Relaxed structures from a DFT study of the etch step (*O)Si(CH3)3 + COF2(g) → (*O)SiF(CH3)2 + CH3(COF)(g) (COF2 replacing CH3) on α-cristobalite SiO2(101) with 2.4 OSiMe3 and 2.4 OH per nm²

They can include metastable forms and reference structures, such as a clean host or a free molecule. Learned potentials proposed many of the starting structures, and made any amorphous part.

A slab (11 C, 1 F, 45 H, 64 O and 36 Si atoms), relaxed in r2SCAN+rVV10 with the first 40 atoms held:
157
Lattice="12.8567 0 0 -2.0524 12.6918 0 0 0 27.5" pbc="T T F"
H 7.08 2.814 6
H 3.353 5.987 6
H -0.375 9.16 6
H 8.755 12.333 6
H 1.73 0.184 6.474
H 10.859 3.357 6.474
H 7.132 6.53 6.474
H 3.405 9.703 6.474
O 5.86 1.102 7.332
O 2.133 4.275 7.332
O 11.262 7.448 7.332
O 7.535 10.621 7.332
Si 6.589 2.542 7.355
Si 2.862 5.715 7.355
Si -0.866 8.888 7.355
Si 8.264 12.061 7.355
Si 2.254 0.295 7.843
O 9.267 0.518 7.773
Si 11.383 3.467 7.843
O 5.539 3.691 7.773
Si 7.656 6.64 7.843
O 1.812 6.864 7.773
Si 3.929 9.813 7.843
O 10.941 10.037 7.773
O 0 2.816 7.898
O 9.129 5.989 7.898
O 5.402 9.162 7.898
O 1.675 12.335 7.898
Si 5.232 0.017 8.345
O 2.383 1.84 8.29
Si 1.505 3.19 8.345
O 11.512 5.013 8.29
Si 10.634 6.363 8.345
O 7.785 8.186 8.29
Si 6.907 9.536 8.345
O 4.058 11.358 8.29
O 7.806 2.577 8.414
O 4.078 5.75 8.414
O 0.351 8.923 8.414
O 9.481 12.096 8.414
Si 9.102 1.721 8.837
Si 1.649 8.069 8.836
Si 10.779 11.238 8.846
O 10.409 2.671 8.867
Si 5.377 4.889 8.855
O 6.681 5.844 8.865
O 2.956 9.018 8.866
O -0.773 12.192 8.866
O 5.279 0.655 9.829
O 1.532 3.818 9.842
O 10.671 6.968 9.84
O 6.925 10.157 9.842
O 8.879 1.117 10.312
O 5.196 4.292 10.348
O 1.427 7.478 10.315
O 10.588 10.647 10.335
O 0.401 1.939 11.245
O 2.115 11.442 11.214
Si 4.824 0.226 11.316
Si 1.074 3.406 11.336
O 9.549 5.114 11.321
Si 10.223 6.584 11.343
O 5.885 8.25 11.299
Si 6.505 9.74 11.345
O 11.067 0.56 11.691
O 3.634 6.945 11.669
Si 9.575 1.17 11.763
O 7.325 3.742 11.849
Si 5.821 4.338 11.842
Si 2.14 7.535 11.759
O 9.144 7.667 11.847
O -0.096 10.119 11.765
Si -1.594 10.711 11.802
O 3.718 1.259 11.873
O -0.016 4.444 11.927
O 5.387 10.754 11.933
O 6.088 0.261 12.317
Si 12.538 0.908 12.262
O 9.667 2.685 12.325
O 2.328 3.424 12.349
Si 8.834 4.078 12.332
O 11.505 6.647 12.318
Si 5.094 7.25 12.3
O 2.237 9.05 12.325
O 7.78 9.838 12.328
Si 1.409 10.435 12.268
O 5.887 5.852 12.403
O -1.511 12.235 12.351
O 8.694 0.272 12.764
O 4.908 3.432 12.821
O 1.262 6.635 12.757
Si 9.021 8.934 12.836
O 10.366 9.831 12.809
Si 3.567 2.528 12.871
Si -0.103 5.773 12.854
Si 5.289 12.082 12.851
O 12.487 1.507 13.771
O 8.898 4.765 13.798
O 5.004 7.868 13.799
O 1.466 11.048 13.768
H 12.132 2.393 13.894
H 4.582 8.726 13.905
H 0.986 11.863 13.944
O 8.769 8.434 14.339
O 3.303 1.993 14.357
O -0.293 5.387 14.401
O 5.092 11.694 14.402
H 7.478 2.05 14.471
H 8.404 4.384 14.525
H 0.177 8.555 14.657
H 5.775 1.835 14.871
H 11.335 8.125 14.891
C 6.788 1.725 15.256
H 0.997 3.6 15.29
H 2.361 6.7 15.345
C -0.531 8.088 15.345
H -0.692 12.445 15.284
H 9.274 11.305 15.384
H 9.666 0.368 15.65
H 6.325 9.762 15.708
Si -0.042 6.34 15.757
H 10.671 10.329 15.827
Si 5.175 12.671 15.753
Si 2.622 1.798 15.857
Si 8.642 8.974 15.875
C 2.088 0.023 16.056
H 0.216 2.255 16.115
H 6.9 2.401 16.108
C 1.117 2.868 16.087
C 9.625 10.528 16.066
H 0.843 11.982 16.055
C 1.772 6.354 16.197
H 6.398 8.077 16.205
H -0.553 8.693 16.256
C 6.861 9.056 16.345
C 8.962 0.038 16.419
H 2.161 5.384 16.505
H 3.004 11.849 16.6
H 10.691 5.718 16.811
F 9.32 7.85 16.792
H 7.25 11.769 16.802
H 4.242 3.295 16.973
H 1.183 3.411 17.031
H 1.941 7.057 17.018
C 4.023 11.899 16.988
H -0.485 12.62 17.013
H 4.764 1.615 17.125
C 3.895 2.271 17.132
C 11.741 5.63 17.093
H 9.576 10.926 17.081
H 9.011 0.759 17.241
H 4.346 10.875 17.191
H 11.966 4.577 17.268
H 6.73 9.357 17.387
H 4.005 12.439 17.936
H -0.983 6.169 18.034
H 3.447 2.223 18.128

A molecule (2 C, 1 F, 3 H and 1 O atoms), relaxed in r2SCAN+rVV10:
7
pbc="F F F"
C -0.374 0.261 -0.475
H -1.036 -0.533 -0.821
H -1.001 1.014 0.003
H 0.169 0.694 -1.31
C 0.58 -0.29 0.522
O 1.762 -0.304 0.511
F -0.1 -0.842 1.57

A slab (13 C, 2 F, 48 H, 65 O and 36 Si atoms), relaxed in r2SCAN+rVV10 with the first 40 atoms held:
164
Lattice="12.8567 0 0 -2.0524 12.6918 0 0 0 25" pbc="T T F"
H 7.08 2.814 6
H 3.353 5.987 6
H -0.375 9.16 6
H 8.755 12.333 6
H 1.73 0.184 6.474
H 10.859 3.357 6.474
H 7.132 6.53 6.474
H 3.405 9.703 6.474
O 5.86 1.102 7.332
O 2.133 4.275 7.332
O 11.262 7.448 7.332
O 7.535 10.621 7.332
Si 6.589 2.542 7.355
Si 2.862 5.715 7.355
Si -0.866 8.888 7.355
Si 8.264 12.061 7.355
Si 2.254 0.295 7.843
O 9.267 0.518 7.774
Si 11.383 3.467 7.843
O 5.539 3.691 7.774
Si 7.656 6.64 7.843
O 1.812 6.864 7.774
Si 3.929 9.813 7.843
O 10.941 10.037 7.774
O 0 2.816 7.898
O 9.129 5.989 7.898
O 5.402 9.162 7.898
O 1.675 12.335 7.898
Si 5.232 0.017 8.345
O 2.383 1.84 8.29
Si 1.505 3.19 8.345
O 11.512 5.013 8.29
Si 10.634 6.363 8.345
O 7.785 8.186 8.29
Si 6.907 9.536 8.345
O 4.058 11.358 8.29
O 7.806 2.577 8.414
O 4.078 5.75 8.414
O 0.351 8.923 8.414
O 9.481 12.096 8.414
Si 9.105 1.722 8.843
Si 1.649 8.069 8.833
Si 10.779 11.237 8.845
O 10.411 2.672 8.865
Si 5.375 4.89 8.852
O 6.681 5.843 8.866
O 2.956 9.018 8.866
O -0.773 12.19 8.866
O 5.275 0.654 9.829
O 10.681 6.989 9.831
O 6.937 10.152 9.846
O 1.52 3.794 9.853
O 8.908 1.135 10.331
O 5.167 4.301 10.342
O 1.426 7.473 10.309
O 10.579 10.625 10.325
O 9.555 5.087 11.236
O 2.104 11.44 11.207
Si 4.817 0.221 11.314
O 0.433 1.909 11.304
Si 10.225 6.557 11.315
O 5.869 8.252 11.284
Si 6.512 9.732 11.347
Si 1.082 3.386 11.358
O 3.631 6.921 11.66
Si 2.142 7.526 11.749
O -0.094 10.078 11.744
O 11.07 0.597 11.773
Si 9.576 1.201 11.8
O 7.328 3.758 11.766
Si 5.824 4.338 11.821
Si -1.596 10.668 11.789
O 3.718 1.258 11.878
O -0.009 4.427 11.943
O 9.118 7.598 11.858
O 5.41 10.759 11.937
O 6.085 0.252 12.31
Si 12.564 0.879 12.323
Si 8.819 4.102 12.296
O 11.488 6.614 12.314
Si 5.09 7.242 12.283
O 2.251 9.043 12.311
O 7.784 9.791 12.341
Si 1.404 10.418 12.252
O -1.507 12.187 12.337
O 9.64 2.713 12.373
O 2.351 3.436 12.356
O 5.905 5.853 12.392
O 1.251 6.638 12.744
O 8.684 0.291 12.782
O 4.933 3.428 12.811
Si 9.022 8.878 12.842
O 10.374 9.764 12.787
Si 3.587 2.533 12.871
Si -0.105 5.762 12.852
Si 5.29 12.088 12.853
O 12.6 1.408 13.847
O 8.811 4.766 13.777
O 4.999 7.854 13.783
O 1.445 11.028 13.755
H 8.446 5.653 13.867
H 4.627 8.735 13.89
H 0.939 11.828 13.929
H 11.96 2.044 14.189
O 8.783 8.339 14.338
O 3.346 2.008 14.366
O -0.279 5.44 14.418
O 5.079 11.684 14.397
H 0.172 8.601 14.54
H 7.446 2.069 14.591
H 5.726 1.782 14.852
H 11.391 8.158 15.016
H 0.847 3.4 15.179
H 9.144 11.304 15.173
H -0.766 12.511 15.209
C 6.711 1.684 15.305
O 10.65 2.88 15.3
H 2.464 7.259 15.333
C -0.423 8.148 15.337
H 6.268 9.856 15.444
H 2.48 5.512 15.517
Si 0.165 6.416 15.697
H 10.559 10.398 15.7
H 9.582 0.355 15.787
Si 2.64 1.794 15.848
Si 5.092 12.628 15.772
C 2.025 6.43 15.893
Si 8.557 8.984 15.857
C 9.505 10.588 15.916
C 2.014 0.045 15.993
H 6.244 8.194 16.03
H 0.744 11.977 15.992
C 1.234 2.979 16.105
C 6.732 9.164 16.148
H 6.74 2.339 16.179
H -0.327 8.793 16.215
C 10.233 3.085 16.378
C 8.85 0.006 16.519
H 2.903 11.759 16.53
H 0.408 2.465 16.604
H 1.554 3.801 16.746
F 9.15 3.76 16.671
H 2.316 6.544 16.94
H 8.855 6.767 16.905
H 9.444 11.068 16.895
H 7.143 11.742 16.907
C 3.915 11.787 16.939
H -0.571 12.642 16.944
H 4.32 3.15 17.045
H 11.091 5.64 17.022
C 9.219 7.778 17.107
H 10.307 7.753 17.122
H 4.237 10.752 17.083
H 4.718 1.436 17.203
C 3.898 2.15 17.175
C -0.691 5.719 17.199
H 6.535 9.521 17.162
H 8.837 0.713 17.356
F 10.769 2.668 17.505
H -0.308 4.733 17.462
H 3.879 12.266 17.919
H 3.398 2.126 18.147
H -0.555 6.371 18.066
H 8.877 8.055 18.108

A slab (13 C, 2 F, 48 H, 65 O and 36 Si atoms), relaxed in r2SCAN+rVV10 with the first 40 atoms held:
164
Lattice="12.8567 0 0 -2.0524 12.6918 0 0 0 25" pbc="T T F"
H 7.08 2.814 6
H 3.353 5.987 6
H -0.375 9.16 6
H 8.755 12.333 6
H 1.73 0.184 6.474
H 10.859 3.357 6.474
H 7.132 6.53 6.474
H 3.405 9.703 6.474
O 5.86 1.102 7.332
O 2.133 4.275 7.332
O 11.262 7.448 7.332
O 7.535 10.621 7.332
Si 6.589 2.542 7.355
Si 2.862 5.715 7.355
Si -0.866 8.888 7.355
Si 8.264 12.061 7.355
Si 2.254 0.295 7.843
O 9.267 0.518 7.774
Si 11.383 3.467 7.843
O 5.539 3.691 7.774
Si 7.656 6.64 7.843
O 1.812 6.864 7.774
Si 3.929 9.813 7.843
O 10.941 10.037 7.774
O 0 2.816 7.898
O 9.129 5.989 7.898
O 5.402 9.162 7.898
O 1.675 12.335 7.898
Si 5.232 0.017 8.345
O 2.383 1.84 8.29
Si 1.505 3.19 8.345
O 11.512 5.013 8.29
Si 10.634 6.363 8.345
O 7.785 8.186 8.29
Si 6.907 9.536 8.345
O 4.058 11.358 8.29
O 7.806 2.577 8.414
O 4.078 5.75 8.414
O 0.351 8.923 8.414
O 9.481 12.096 8.414
Si 9.103 1.723 8.834
Si 5.376 4.891 8.848
Si 1.648 8.069 8.839
O 10.411 2.671 8.866
O 6.681 5.845 8.866
O 2.957 9.015 8.865
Si 10.778 11.235 8.854
O -0.774 12.19 8.865
O 5.287 0.633 9.836
O 1.521 3.802 9.849
O 10.682 6.998 9.828
O 6.93 10.147 9.85
O 8.877 1.126 10.309
O 5.18 4.297 10.336
O 1.426 7.487 10.324
O 10.587 10.64 10.344
O 9.6 5.067 11.21
O 2.118 11.407 11.235
Si 4.838 0.186 11.319
O 0.485 1.887 11.297
Si 10.245 6.548 11.314
O 5.866 8.227 11.264
Si 6.503 9.71 11.346
Si 1.118 3.371 11.356
O 11.091 0.579 11.648
Si 9.595 1.166 11.749
O 7.368 3.769 11.744
O 3.624 6.931 11.672
Si 5.856 4.325 11.805
Si 2.129 7.526 11.774
O -0.112 10.099 11.793
Si -1.622 10.669 11.829
O 3.729 1.221 11.866
O 9.133 7.567 11.884
O 0.017 4.38 11.978
O 5.398 10.721 11.958
O 6.104 0.23 12.317
Si 12.545 0.884 12.29
O 9.682 2.675 12.332
O 2.408 3.431 12.325
Si 8.871 4.07 12.26
O 11.521 6.591 12.296
Si 5.092 7.226 12.276
O 7.767 9.751 12.347
Si 1.389 10.425 12.303
O 5.903 5.835 12.395
O 2.207 9.03 12.374
O -1.56 12.182 12.406
O 8.723 0.246 12.732
Si 3.631 2.507 12.841
O 4.99 3.384 12.786
O 1.268 6.599 12.763
O 10.344 9.744 12.806
Si -0.091 5.732 12.866
Si 9.001 8.847 12.871
Si 5.314 12.069 12.856
O 12.44 1.49 13.791
O 8.921 4.686 13.758
O 5.028 7.84 13.778
O 1.434 11.064 13.794
H 12.062 2.367 13.903
H 8.474 5.522 13.923
H 4.648 8.718 13.886
H 1.1 11.958 13.922
O 3.377 1.969 14.334
O -0.306 5.386 14.421
O 8.742 8.314 14.358
O 5.148 11.721 14.417
H 0.016 8.469 14.476
H 7.674 2.184 14.606
H 5.998 1.755 14.949
H 11.175 8.183 14.858
H 9.937 0.402 15.198
H 3.837 4.924 15.246
C -0.669 8.11 15.249
C 7.013 1.728 15.348
H 6.479 9.935 15.278
H 0.917 3.574 15.419
H 6.807 6.068 15.375
H 2.244 6.78 15.598
H 5.223 3.943 15.72
Si 5.506 12.681 15.742
Si -0.194 6.385 15.759
Si 3.164 2.606 15.86
Si 8.086 8.126 15.87
C 4.179 4.164 15.953
H 8.394 5.628 16.045
C 9.394 0.014 16.063
H 0.814 1.93 16.051
C 1.35 2.878 16.139
C 7.578 6.35 16.099
H 5.665 8.591 16.056
H -0.583 8.8 16.092
C 6.574 9.194 16.072
H 7.048 2.361 16.239
H 7.751 11.724 16.304
C 1.555 6.47 16.388
H 10.514 5.579 16.687
H 1.913 5.529 16.801
H 3.326 0.368 16.898
H 9.607 0.677 16.907
H 3.539 11.739 16.904
H 4.145 4.605 16.951
C 11.548 5.616 17.033
H 6.632 9.727 17.022
H 9.681 9.668 16.957
H 4.844 1.25 17.081
C 3.761 1.352 17.091
H 1.174 3.274 17.143
H 7.129 6.251 17.092
C 9.341 8.645 17.139
H 11.867 4.589 17.226
H 1.607 7.225 17.179
H 10.217 8 17.161
C 4.574 11.953 17.177
H 5.029 11.019 17.503
F 4.544 6.945 17.867
H 11.571 6.159 17.98
H 4.564 12.633 18.032
H 3.464 1.649 18.1
H 8.875 8.616 18.127
C 5.022 7.901 18.633
F 4.108 8.84 18.719
O 6.075 7.909 19.151

A slab (13 C, 2 F, 48 H, 65 O and 36 Si atoms), relaxed in r2SCAN+rVV10 with the first 40 atoms held:
164
Lattice="12.8567 0 0 -2.0524 12.6918 0 0 0 25" pbc="T T F"
H 7.08 2.814 6
H 3.353 5.987 6
H -0.375 9.16 6
H 8.755 12.333 6
H 1.73 0.184 6.474
H 10.859 3.357 6.474
H 7.132 6.53 6.474
H 3.405 9.703 6.474
O 5.86 1.102 7.332
O 2.133 4.275 7.332
O 11.262 7.448 7.332
O 7.535 10.621 7.332
Si 6.589 2.542 7.355
Si 2.862 5.715 7.355
Si -0.866 8.888 7.355
Si 8.264 12.061 7.355
Si 2.254 0.295 7.843
O 9.267 0.518 7.774
Si 11.383 3.467 7.843
O 5.539 3.691 7.774
Si 7.656 6.64 7.843
O 1.812 6.864 7.774
Si 3.929 9.813 7.843
O 10.941 10.037 7.774
O 0 2.816 7.898
O 9.129 5.989 7.898
O 5.402 9.162 7.898
O 1.675 12.335 7.898
Si 5.232 0.017 8.345
O 2.383 1.84 8.29
Si 1.505 3.19 8.345
O 11.512 5.013 8.29
Si 10.634 6.363 8.345
O 7.785 8.186 8.29
Si 6.907 9.536 8.345
O 4.058 11.358 8.29
O 7.806 2.577 8.414
O 4.078 5.75 8.414
O 0.351 8.923 8.414
O 9.481 12.096 8.414
Si 9.105 1.722 8.843
Si 1.649 8.07 8.832
Si 10.779 11.237 8.845
O 10.411 2.672 8.865
Si 5.375 4.889 8.853
O 6.681 5.843 8.866
O 2.956 9.018 8.866
O -0.773 12.19 8.866
O 5.278 0.655 9.829
O 10.684 6.986 9.833
O 6.936 10.151 9.846
O 1.518 3.798 9.851
O 8.906 1.135 10.331
O 5.169 4.3 10.343
O 1.421 7.473 10.306
O 10.581 10.626 10.326
O 9.548 5.093 11.242
O 2.1 11.442 11.202
Si 4.815 0.223 11.312
O 0.424 1.915 11.295
Si 10.225 6.559 11.319
O 5.868 8.253 11.291
Si 6.511 9.735 11.348
Si 1.077 3.391 11.355
O 3.628 6.921 11.649
Si 2.14 7.529 11.744
O 11.066 0.596 11.773
Si 9.573 1.202 11.8
O 7.324 3.758 11.777
Si 5.819 4.336 11.825
O -0.095 10.081 11.75
Si -1.596 10.673 11.791
O 3.714 1.259 11.872
O -0.01 4.433 11.945
O 9.121 7.608 11.856
O 5.408 10.763 11.932
O 6.079 0.253 12.313
Si 12.561 0.885 12.317
Si 8.817 4.103 12.301
O 11.484 6.614 12.323
Si 5.083 7.241 12.282
O 2.254 9.046 12.304
O 7.782 9.797 12.342
Si 1.406 10.421 12.25
O -1.507 12.194 12.333
O 9.64 2.715 12.37
O 2.345 3.436 12.353
O 5.897 5.852 12.395
O 1.25 6.645 12.742
O 8.679 0.295 12.783
O 4.925 3.426 12.814
Si 9.021 8.884 12.842
O 10.371 9.774 12.791
Si 3.578 2.53 12.87
Si -0.103 5.766 12.856
Si 5.286 12.089 12.852
O 12.6 1.421 13.839
O 8.817 4.763 13.785
O 4.977 7.848 13.783
O 1.457 11.031 13.753
H 8.454 5.651 13.878
H 4.601 8.727 13.891
H 0.954 11.832 13.93
H 11.955 2.054 14.176
O 8.78 8.342 14.338
O 3.327 1.996 14.359
O -0.265 5.443 14.424
O 5.077 11.679 14.395
H 7.458 2.056 14.61
H 0.197 8.613 14.58
H 5.73 1.778 14.826
H 11.392 8.17 14.968
H 0.939 3.515 15.211
H 2.481 6.944 15.169
H 9.098 11.317 15.163
H -0.763 12.482 15.202
C 6.703 1.674 15.305
O 10.589 2.819 15.312
C -0.439 8.153 15.341
H 6.241 9.844 15.44
Si 0.131 6.419 15.719
H 10.524 10.428 15.692
Si 2.619 1.776 15.84
Si 5.061 12.614 15.775
H 9.556 0.319 15.86
Si 8.539 8.992 15.853
C 9.468 10.607 15.908
C 2.011 0.021 15.99
C 1.973 6.452 16.001
H 6.235 8.175 16.004
H 0.741 11.953 16
C 1.181 2.926 16.095
H 2.409 5.459 16.115
C 6.711 9.149 16.137
H 6.713 2.328 16.18
H -0.386 8.791 16.228
H 0.29 2.356 16.36
C 10.183 3.043 16.391
H 2.854 11.74 16.46
C 6.746 12.669 16.57
F 9.102 3.719 16.684
H 1.397 3.614 16.913
H 8.846 6.786 16.922
H 2.199 7.023 16.907
H 9.401 11.089 16.886
C 3.85 11.769 16.904
H -0.583 12.624 16.937
H 4.272 3.165 17.04
H 11.017 5.625 16.969
H 7.071 11.71 16.967
C 9.209 7.8 17.111
H 10.297 7.777 17.123
H 4.171 10.734 17.054
H 4.715 1.461 17.171
C 3.876 2.153 17.161
C -0.772 5.705 17.184
H 6.505 9.489 17.155
H 8.767 0.683 17.406
H -0.394 4.715 17.438
F 10.73 2.643 17.519
H 3.78 12.243 17.885
H 3.388 2.103 18.139
H -0.667 6.339 18.068
H 8.869 8.087 18.11

A slab (13 C, 2 F, 48 H, 65 O and 36 Si atoms), relaxed in r2SCAN+rVV10 with the first 40 atoms held:
164
Lattice="12.8567 0 0 -2.0524 12.6918 0 0 0 25" pbc="T T F"
H 7.08 2.814 6
H 3.353 5.987 6
H -0.375 9.16 6
H 8.755 12.333 6
H 1.73 0.184 6.474
H 10.859 3.357 6.474
H 7.132 6.53 6.474
H 3.405 9.703 6.474
O 5.86 1.102 7.332
O 2.133 4.275 7.332
O 11.262 7.448 7.332
O 7.535 10.621 7.332
Si 6.589 2.542 7.355
Si 2.862 5.715 7.355
Si -0.866 8.888 7.355
Si 8.264 12.061 7.355
Si 2.254 0.295 7.843
O 9.267 0.518 7.774
Si 11.383 3.467 7.843
O 5.539 3.691 7.774
Si 7.656 6.64 7.843
O 1.812 6.864 7.774
Si 3.929 9.813 7.843
O 10.941 10.037 7.774
O 0 2.816 7.898
O 9.129 5.989 7.898
O 5.402 9.162 7.898
O 1.675 12.335 7.898
Si 5.232 0.017 8.345
O 2.383 1.84 8.29
Si 1.505 3.19 8.345
O 11.512 5.013 8.29
Si 10.634 6.363 8.345
O 7.785 8.186 8.29
Si 6.907 9.536 8.345
O 4.058 11.358 8.29
O 7.806 2.577 8.414
O 4.078 5.75 8.414
O 0.351 8.923 8.414
O 9.481 12.096 8.414
Si 9.103 1.721 8.837
Si 1.648 8.07 8.833
Si 10.779 11.238 8.846
O 10.41 2.67 8.867
Si 5.377 4.889 8.856
O 6.68 5.846 8.865
O 2.956 9.018 8.866
O -0.773 12.192 8.866
O 5.285 0.661 9.825
O 10.675 6.979 9.836
O 6.931 10.153 9.845
O 1.521 3.801 9.851
O 8.888 1.112 10.313
O 5.196 4.293 10.347
O 1.416 7.48 10.31
O 10.586 10.64 10.332
O 2.108 11.454 11.205
Si 4.817 0.237 11.306
O 0.389 1.942 11.291
O 9.515 5.129 11.277
Si 10.203 6.591 11.331
O 5.863 8.276 11.315
Si 1.067 3.406 11.352
Si 6.507 9.755 11.352
O 11.065 0.547 11.719
O 3.622 6.936 11.651
Si 2.136 7.543 11.748
Si 9.583 1.182 11.764
O 3.707 1.274 11.846
O 7.331 3.763 11.841
Si 5.826 4.347 11.841
O 9.13 7.677 11.842
O -0.092 10.102 11.755
Si -1.591 10.699 11.797
O -0.014 4.457 11.936
O 5.403 10.792 11.924
O 6.075 0.282 12.315
Si 12.538 0.887 12.293
O 9.7 2.706 12.295
Si 8.842 4.086 12.318
O 11.474 6.637 12.327
Si 5.075 7.254 12.295
O 2.249 9.059 12.311
O 7.777 9.842 12.344
Si 1.409 10.437 12.255
O -1.492 12.224 12.336
O 2.325 3.433 12.364
O 5.881 5.864 12.394
O 8.68 0.321 12.781
O 4.912 3.437 12.815
Si -0.113 5.789 12.85
O 1.242 6.664 12.753
O 10.37 9.825 12.808
Si 5.285 12.115 12.847
Si 3.573 2.533 12.858
Si 9.019 8.932 12.851
O 12.502 1.427 13.821
O 8.862 4.702 13.815
O 4.948 7.855 13.797
O 1.46 11.052 13.756
H 4.574 8.735 13.899
H 0.991 11.877 13.915
H 11.971 2.197 14.049
O 3.333 1.968 14.34
H 9.472 4.281 14.431
O -0.288 5.438 14.414
O 8.786 8.423 14.351
O 5.074 11.716 14.393
H 7.472 2.09 14.568
H 0.192 8.603 14.62
H 5.751 1.842 14.841
H 11.384 8.165 15.001
H 1.018 3.57 15.209
H 2.477 6.847 15.168
C 6.736 1.725 15.291
H 9.177 11.331 15.33
H -0.741 12.47 15.264
C -0.447 8.136 15.374
O 10.538 3.058 15.512
H 6.254 9.887 15.452
Si 0.112 6.395 15.725
H 9.578 0.398 15.805
Si 2.644 1.779 15.833
Si 5.089 12.662 15.762
Si 8.532 8.99 15.883
H 10.559 10.375 15.853
C 2.052 0.024 16.031
C 1.952 6.406 16.017
H 6.215 8.217 16.009
C 9.503 10.575 16.05
H 0.781 11.955 16.028
C 1.178 2.902 16.055
H 0.275 2.306 16.177
H 6.782 2.386 16.161
H 2.369 5.413 16.187
C 6.704 9.183 16.152
H -0.39 8.758 16.272
C 8.842 0.022 16.522
H 2.894 11.807 16.506
C 10.281 2.98 16.66
H 8.811 6.72 16.786
H 1.311 3.511 16.95
H 2.18 7.017 16.896
H 7.138 11.746 16.876
C 3.899 11.841 16.929
H 4.276 3.234 16.981
H 10.991 5.614 16.983
H 9.424 11.011 17.049
H -0.518 12.642 16.993
C 3.901 2.218 17.133
C 9.152 7.715 17.086
H 10.239 7.703 17.147
H 4.22 10.81 17.094
H 4.754 1.544 17.152
F 9.245 3.526 17.244
C -0.794 5.664 17.184
H 6.493 9.523 17.17
H 8.816 0.694 17.385
H -0.425 4.664 17.41
F 10.978 2.337 17.558
H 3.848 12.337 17.901
H 3.424 2.184 18.117
H -0.662 6.278 18.078
H 8.761 7.913 18.087

A slab (13 C, 2 F, 48 H, 65 O and 36 Si atoms), relaxed in r2SCAN+rVV10 with the first 40 atoms held:
164
Lattice="12.8567 0 0 -2.0524 12.6918 0 0 0 25" pbc="T T F"
H 7.08 2.814 6
H 3.353 5.987 6
H -0.375 9.16 6
H 8.755 12.333 6
H 1.73 0.184 6.474
H 10.859 3.357 6.474
H 7.132 6.53 6.474
H 3.405 9.703 6.474
O 5.86 1.102 7.332
O 2.133 4.275 7.332
O 11.262 7.448 7.332
O 7.535 10.621 7.332
Si 6.589 2.542 7.355
Si 2.862 5.715 7.355
Si -0.866 8.888 7.355
Si 8.264 12.061 7.355
Si 2.254 0.295 7.843
O 9.267 0.518 7.774
Si 11.383 3.467 7.843
O 5.539 3.691 7.774
Si 7.656 6.64 7.843
O 1.812 6.864 7.774
Si 3.929 9.813 7.843
O 10.941 10.037 7.774
O 0 2.816 7.898
O 9.129 5.989 7.898
O 5.402 9.162 7.898
O 1.675 12.335 7.898
Si 5.232 0.017 8.345
O 2.383 1.84 8.29
Si 1.505 3.19 8.345
O 11.512 5.013 8.29
Si 10.634 6.363 8.345
O 7.785 8.186 8.29
Si 6.907 9.536 8.345
O 4.058 11.358 8.29
O 7.806 2.577 8.414
O 4.078 5.75 8.414
O 0.351 8.923 8.414
O 9.481 12.096 8.414
Si 9.103 1.723 8.834
Si 5.377 4.891 8.848
Si 1.648 8.069 8.839
O 10.411 2.671 8.866
O 6.682 5.845 8.866
O 2.957 9.015 8.865
Si 10.778 11.235 8.854
O -0.774 12.19 8.865
O 5.285 0.632 9.836
O 1.521 3.802 9.849
O 10.681 6.998 9.829
O 6.929 10.148 9.849
O 8.877 1.126 10.308
O 5.182 4.297 10.336
O 1.424 7.486 10.323
O 10.587 10.639 10.344
O 9.604 5.066 11.211
O 2.117 11.405 11.234
Si 4.837 0.184 11.318
O 0.484 1.886 11.296
Si 10.248 6.548 11.315
O 5.871 8.223 11.261
Si 6.504 9.708 11.345
Si 1.119 3.37 11.356
O 11.091 0.577 11.648
Si 9.595 1.164 11.748
O 7.37 3.771 11.745
O 3.625 6.932 11.666
Si 5.856 4.324 11.806
Si 2.13 7.525 11.772
O -0.113 10.098 11.793
Si -1.623 10.668 11.83
O 3.728 1.218 11.868
O 9.136 7.566 11.889
O 0.018 4.378 11.981
O 5.397 10.717 11.959
O 6.104 0.228 12.315
Si 12.545 0.883 12.289
O 9.683 2.673 12.331
O 2.41 3.429 12.323
Si 8.874 4.07 12.26
O 11.526 6.593 12.295
Si 5.093 7.226 12.273
O 7.769 9.751 12.345
Si 1.389 10.423 12.303
O 5.9 5.833 12.399
O 2.206 9.028 12.373
O -1.559 12.181 12.405
O 8.722 0.244 12.731
Si 3.632 2.505 12.841
O 4.992 3.379 12.783
O 1.273 6.595 12.762
O 10.343 9.745 12.809
Si -0.088 5.732 12.867
Si 9 8.847 12.873
Si 5.313 12.066 12.855
O 12.441 1.489 13.79
O 8.925 4.686 13.759
O 5.025 7.844 13.773
O 1.436 11.061 13.794
H 12.065 2.367 13.902
H 8.466 5.514 13.926
H 4.639 8.719 13.88
H 1.101 11.954 13.924
O 3.38 1.971 14.335
O -0.303 5.389 14.422
O 8.736 8.318 14.361
O 5.146 11.719 14.416
H 0.016 8.477 14.491
H 7.677 2.175 14.591
H 6 1.761 14.946
H 11.172 8.182 14.853
H 9.938 0.373 15.198
H 3.827 4.939 15.204
C 7.017 1.729 15.34
C -0.676 8.11 15.255
H 6.451 9.917 15.267
H 0.913 3.581 15.418
H 6.793 6.07 15.372
H 2.233 6.801 15.623
H 5.217 3.969 15.689
Si 5.501 12.681 15.74
Si -0.202 6.385 15.763
Si 3.166 2.626 15.854
C 4.174 4.191 15.921
Si 8.074 8.126 15.869
H 0.822 1.933 16.038
H 8.381 5.626 16.036
C 9.389 0.006 16.068
C 1.35 2.884 16.133
C 7.567 6.349 16.094
H 5.651 8.58 16.071
H -0.603 8.797 16.103
C 6.558 9.189 16.07
H 7.062 2.367 16.226
H 7.736 11.718 16.33
C 1.543 6.472 16.404
H 10.499 5.573 16.667
H 1.906 5.527 16.803
H 3.349 0.404 16.923
H 9.604 0.683 16.9
H 4.142 4.646 16.913
H 3.524 11.755 16.897
C 11.529 5.609 17.024
H 6.619 9.735 17.012
H 9.66 9.669 16.967
H 4.861 1.301 17.092
C 3.776 1.394 17.102
H 1.171 3.271 17.14
H 7.12 6.247 17.088
C 9.325 8.644 17.143
H 11.847 4.58 17.212
H 1.584 7.213 17.209
H 10.203 8.002 17.162
C 4.56 11.959 17.173
H 5.007 11.02 17.498
H 11.543 6.144 17.976
F 4.556 6.895 18.012
H 4.554 12.637 18.029
H 3.477 1.704 18.107
H 8.857 8.607 18.131
C 5.031 7.919 18.686
F 4.098 8.845 18.718
O 6.095 7.99 19.176
